Relaxed structures: Zr3GeSi

In Zr3GeSi, a fraction x of the Ge atoms was replaced by Sn. Every composition used one cell of 10 atoms with 2 of these sites, and the atoms and the lattice relaxed.

Zr3GeSi (Cmmm), relaxed in PBEsol (VASP):
{"group": "Cmmm", "cell": {"a": 10.044, "b": 10.075, "c": 3.67}, "sites": [["Ge", "4i", 0, 0.1273, 0], ["Si", "4g", 0.1233, 0.5, 0], ["Zr", "4e", 0.25, 0.25, 0], ["Zr", "4h", 0.1763, 0, 0.5], ["Zr", "4j", 0, 0.3294, 0.5]]}

Zr3GeSi (Cmmm), relaxed in N12 (VASP):
{"group": "Cmmm", "cell": {"a": 10.013, "b": 10.052, "c": 3.672}, "sites": [["Ge", "4i", 0, 0.1271, 0], ["Si", "4g", 0.1237, 0.5, 0], ["Zr", "4e", 0.25, 0.25, 0], ["Zr", "4h", 0.1759, 0, 0.5], ["Zr", "4j", 0, 0.3292, 0.5]]}

Zr6SnGeSi2 (Amm2), relaxed in PBEsol (VASP):
{"group": "Amm2", "cell": {"a": 3.685, "b": 10.24, "c": 10.268}, "sites": [["Ge", "2a", 0, 0, 0.1323], ["Si", "4d", 0, 0.1235, 0.4981], ["Sn", "2a", 0, 0, 0.8718], ["Zr", "2b", 0.5, 0, 0.3306], ["Zr", "2b", 0.5, 0, 0.6583], ["Zr", "4d", 0, 0.2458, 0.2482], ["Zr", "4e", 0.5, 0.1821, 0.0073]]}

Zr6SnGeSi2 (Amm2), relaxed in N12 (VASP):
{"group": "Amm2", "cell": {"a": 3.685, "b": 10.215, "c": 10.251}, "sites": [["Ge", "2a", 0, 0, 0.1323], ["Si", "4d", 0, 0.1241, 0.4983], ["Sn", "2a", 0, 0, 0.8721], ["Zr", "2b", 0.5, 0, 0.3309], ["Zr", "2b", 0.5, 0, 0.6588], ["Zr", "4d", 0, 0.246, 0.2489], ["Zr", "4e", 0.5, 0.1821, 0.0058]]}

Zr3SnSi (Cmmm), relaxed in N12 (VASP):
{"group": "Cmmm", "cell": {"a": 10.433, "b": 10.434, "c": 3.696}, "sites": [["Si", "4g", 0.1245, 0.5, 0], ["Sn", "4i", 0, 0.1323, 0], ["Zr", "4e", 0.25, 0.25, 0], ["Zr", "4h", 0.1881, 0, 0.5], ["Zr", "4j", 0, 0.3427, 0.5]]}
